Relaxed structures: Fm-3m PbS(111) on Ibam Ba2ZnBi2(011)

8 cells of PbS(111) on 2 of Ba2ZnBi2(011), with [1-21] along [100]; the film is strained by +0.3% and −4.6% in the plane and +2.7% along its normal. The learned potential PET-MAD placed the film on the substrate, for up to three pairs of terminations. DFT then relaxed up to 6 Å on each side of the interface, with the rest of the substrate held and the rest of the film rigid, and the same atoms of each slab alone.

The interface (28 Ba, 28 Bi, 56 Pb, 56 S and 14 Zn atoms), relaxed in r2SCAN+rVV10:
182
Lattice="7.3039 0 0 0 16.041 0 0 0 60.48" pbc="T T F"
Bi 5.774 3.57 6.774
Bi 2.122 11.591 6.774
Ba 2.049 3.304 7.069
Ba 5.7 11.325 7.069
Zn 6.791 5.756 7.787
Zn 3.139 13.777 7.787
Ba 5.768 0.446 8.505
Ba 2.116 8.466 8.505
Bi 2.145 0.104 8.635
Bi 5.797 8.125 8.635
Bi 1.476 5.234 9.972
Bi 5.128 13.255 9.972
Ba 5.037 4.831 10.27
Ba 1.385 12.852 10.27
Zn 7.271 7.41 10.934
Zn 3.619 15.431 10.934
Ba 1.513 1.924 11.689
Ba 5.165 9.945 11.689
Bi 5.179 1.633 11.832
Bi 1.528 9.654 11.832
Bi 5.776 6.742 13.268
Bi 2.124 14.763 13.268
Ba 2.139 6.451 13.411
Ba 5.791 14.471 13.411
Zn 3.652 0.962 14.141
Zn 0 8.982 14.141
Ba 5.791 3.493 14.87
Ba 2.139 11.514 14.87
Bi 2.124 3.202 15.013
Bi 5.776 11.222 15.013
Bi 5.179 0.29 16.449
Bi 1.528 8.311 16.449
Ba 1.513 -0.001 16.593
Ba 5.165 8.02 16.593
Zn 3.652 2.53 17.322
Zn 0 10.551 17.322
Ba 1.513 5.062 18.051
Ba 5.165 13.082 18.051
Bi 5.179 4.77 18.195
Bi 1.528 12.791 18.195
Bi 2.124 1.859 19.63
Bi 5.776 9.879 19.63
Ba 5.791 1.568 19.774
Ba 2.139 9.588 19.774
Zn 3.652 4.099 20.503
Zn 0 12.119 20.503
Ba 5.791 6.63 21.232
Ba 2.139 14.651 21.232
Bi 2.124 6.339 21.376
Bi 5.776 14.36 21.376
Bi 5.147 3.484 22.841
Bi 1.564 11.473 22.8
Ba 1.48 3.156 22.962
Ba 5.185 11.13 23.008
Zn 0.028 13.718 23.695
Zn 3.539 5.633 23.823
Ba 5.059 0.098 24.279
Ba 1.539 8.288 24.283
Bi 1.49 16.01 24.438
Bi 5.287 7.742 24.61
Bi 5.933 12.834 25.952
Ba 2.279 12.981 26.126
Ba 5.721 4.455 26.203
Bi 2.088 4.836 26.152
Bi 4.122 9.618 26.736
Zn 0.079 15.429 26.653
Zn 3.112 7.114 26.935
Bi 5.059 1.186 27.459
Pb 6.089 14.567 28.789
Ba 0.668 9.388 28.958
Ba 1.169 1.466 29.068
Pb 4.474 11.746 29.492
Pb 4.727 3.41 29.581
Pb 4.461 7.227 29.617
S 3.228 9.381 30.737
S 6.793 11.482 30.778
S 7.005 3.466 31
S 6.807 7.505 30.951
S 3.423 1.649 31.126
S 3.284 13.487 31.164
S 7.11 15.637 31.228
S 3.232 5.549 31.303
Pb 5.806 1.49 32.781
Pb 5.726 9.531 32.781
Pb 2.066 11.578 32.816
Pb 5.687 13.608 32.752
Pb 2.095 15.528 32.821
Pb 2.052 3.469 32.859
Pb 5.693 5.456 32.856
Pb 2.009 7.506 32.86
S 4.394 7.544 34.518
S 4.364 11.518 34.521
S 0.867 13.499 34.492
S 0.826 1.482 34.638
S 4.414 3.538 34.621
S 0.794 5.566 34.605
S 0.667 9.551 34.616
S 4.513 15.505 34.6
Pb 3.154 1.508 36.332
Pb 6.806 3.513 36.332
Pb 3.154 5.518 36.332
Pb 6.806 7.523 36.332
Pb 3.154 9.528 36.332
Pb 6.806 11.534 36.332
Pb 3.154 13.539 36.332
Pb 6.806 15.544 36.332
S 5.589 1.508 38.095
S 1.937 3.513 38.095
S 5.589 5.518 38.095
S 1.937 7.523 38.095
S 5.589 9.528 38.095
S 1.937 11.534 38.095
S 5.589 13.539 38.095
S 1.937 15.544 38.095
Pb 0.72 1.508 39.857
Pb 4.372 3.513 39.857
Pb 0.72 5.518 39.857
Pb 4.372 7.523 39.857
Pb 0.72 9.528 39.857
Pb 4.372 11.534 39.857
Pb 0.72 13.539 39.857
Pb 4.372 15.544 39.857
S 3.154 1.508 41.62
S 6.806 3.513 41.62
S 3.154 5.518 41.62
S 6.806 7.523 41.62
S 3.154 9.528 41.62
S 6.806 11.534 41.62
S 3.154 13.539 41.62
S 6.806 15.544 41.62
Pb 5.589 1.508 43.383
Pb 1.937 3.513 43.383
Pb 5.589 5.518 43.383
Pb 1.937 7.523 43.383
Pb 5.589 9.528 43.383
Pb 1.937 11.534 43.383
Pb 5.589 13.539 43.383
Pb 1.937 15.544 43.383
S 0.72 1.508 45.146
S 4.372 3.513 45.146
S 0.72 5.518 45.146
S 4.372 7.523 45.146
S 0.72 9.528 45.146
S 4.372 11.534 45.146
S 0.72 13.539 45.146
S 4.372 15.544 45.146
Pb 3.154 1.508 46.909
Pb 6.806 3.513 46.909
Pb 3.154 5.518 46.909
Pb 6.806 7.523 46.909
Pb 3.154 9.528 46.909
Pb 6.806 11.534 46.909
Pb 3.154 13.539 46.909
Pb 6.806 15.544 46.909
S 1.934 3.511 48.614
S 1.934 7.522 48.614
S 1.934 11.532 48.614
S 1.934 15.542 48.614
S 5.439 1.505 48.768
S 5.439 5.515 48.768
S 5.439 9.526 48.768
S 5.439 13.536 48.768
Pb 0.584 1.508 50.443
Pb 0.584 5.518 50.443
Pb 0.584 9.528 50.443
Pb 0.584 13.538 50.443
Pb 4.289 3.511 50.467
Pb 4.289 7.521 50.467
Pb 4.289 11.532 50.467
Pb 4.289 15.542 50.467
S 6.748 3.513 52.099
S 6.748 7.523 52.099
S 6.748 11.533 52.099
S 6.748 15.543 52.099
S 2.812 1.503 52.385
S 2.812 5.513 52.385
S 2.812 9.523 52.385
S 2.812 13.534 52.385
Pb 1.534 3.508 53.7
Pb 1.534 7.519 53.7
Pb 1.534 11.529 53.7
Pb 1.534 15.539 53.7

The strained slab of Fm-3m PbS(111) alone (56 Pb and 56 S atoms), relaxed in r2SCAN+rVV10:
112
Lattice="7.3039 0 0 0 16.041 0 0 0 38.4" pbc="T T F"
Pb 4.745 3.436 7.197
Pb 4.745 7.447 7.195
Pb 4.747 11.457 7.196
Pb 4.746 15.468 7.197
S 3.447 1.431 8.488
S 3.448 5.442 8.487
S 3.449 9.453 8.488
S 3.45 13.463 8.488
S 6.893 3.438 8.736
S 6.892 7.449 8.736
S 6.894 11.459 8.736
S 6.894 15.47 8.736
Pb 5.748 1.433 10.382
Pb 2.031 3.438 10.401
Pb 5.748 5.444 10.382
Pb 2.031 7.448 10.401
Pb 5.749 9.454 10.383
Pb 2.032 11.459 10.402
Pb 5.75 13.464 10.383
Pb 2.032 15.468 10.402
S 0.856 1.433 12.075
S 0.856 5.443 12.075
S 0.857 9.453 12.075
S 0.857 13.464 12.076
S 4.382 3.439 12.22
S 4.383 7.449 12.22
S 4.383 11.46 12.22
S 4.383 15.47 12.22
Pb 3.152 1.434 13.912
Pb 6.804 3.439 13.912
Pb 3.152 5.445 13.912
Pb 6.804 7.45 13.912
Pb 3.152 9.455 13.912
Pb 6.804 11.46 13.912
Pb 3.152 13.465 13.912
Pb 6.804 15.47 13.912
S 5.587 1.434 15.675
S 1.935 3.439 15.675
S 5.587 5.445 15.675
S 1.935 7.45 15.675
S 5.587 9.455 15.675
S 1.935 11.46 15.675
S 5.587 13.465 15.675
S 1.935 15.47 15.675
Pb 0.718 1.434 17.438
Pb 4.37 3.439 17.438
Pb 0.718 5.445 17.438
Pb 4.37 7.45 17.438
Pb 0.718 9.455 17.438
Pb 4.37 11.46 17.438
Pb 0.718 13.465 17.438
Pb 4.37 15.47 17.438
S 3.152 1.434 19.2
S 6.804 3.439 19.2
S 3.152 5.445 19.2
S 6.804 7.45 19.2
S 3.152 9.455 19.2
S 6.804 11.46 19.2
S 3.152 13.465 19.2
S 6.804 15.47 19.2
Pb 5.587 1.434 20.963
Pb 1.935 3.439 20.963
Pb 5.587 5.445 20.963
Pb 1.935 7.45 20.963
Pb 5.587 9.455 20.963
Pb 1.935 11.46 20.963
Pb 5.587 13.465 20.963
Pb 1.935 15.47 20.963
S 0.718 1.434 22.726
S 4.37 3.439 22.726
S 0.718 5.445 22.726
S 4.37 7.45 22.726
S 0.718 9.455 22.726
S 4.37 11.46 22.726
S 0.718 13.465 22.726
S 4.37 15.47 22.726
Pb 3.152 1.434 24.489
Pb 6.804 3.439 24.489
Pb 3.152 5.445 24.489
Pb 6.804 7.45 24.489
Pb 3.152 9.455 24.489
Pb 6.804 11.46 24.489
Pb 3.152 13.465 24.489
Pb 6.804 15.47 24.489
S 1.932 3.438 26.195
S 1.932 7.448 26.195
S 1.932 11.458 26.195
S 1.932 15.469 26.195
S 5.438 1.431 26.348
S 5.438 5.442 26.348
S 5.438 9.452 26.348
S 5.438 13.462 26.348
Pb 0.582 1.434 28.023
Pb 4.287 3.438 28.047
Pb 0.582 5.444 28.023
Pb 4.287 7.448 28.047
Pb 0.582 9.454 28.023
Pb 4.287 11.458 28.047
Pb 0.582 13.465 28.023
Pb 4.287 15.468 28.047
S 6.747 3.439 29.679
S 6.747 7.449 29.679
S 6.747 11.459 29.679
S 6.747 15.47 29.679
S 2.81 1.429 29.965
S 2.81 5.44 29.965
S 2.81 9.45 29.965
S 2.81 13.46 29.965
Pb 1.532 3.435 31.28
Pb 1.532 7.445 31.28
Pb 1.532 11.455 31.28
Pb 1.532 15.465 31.28
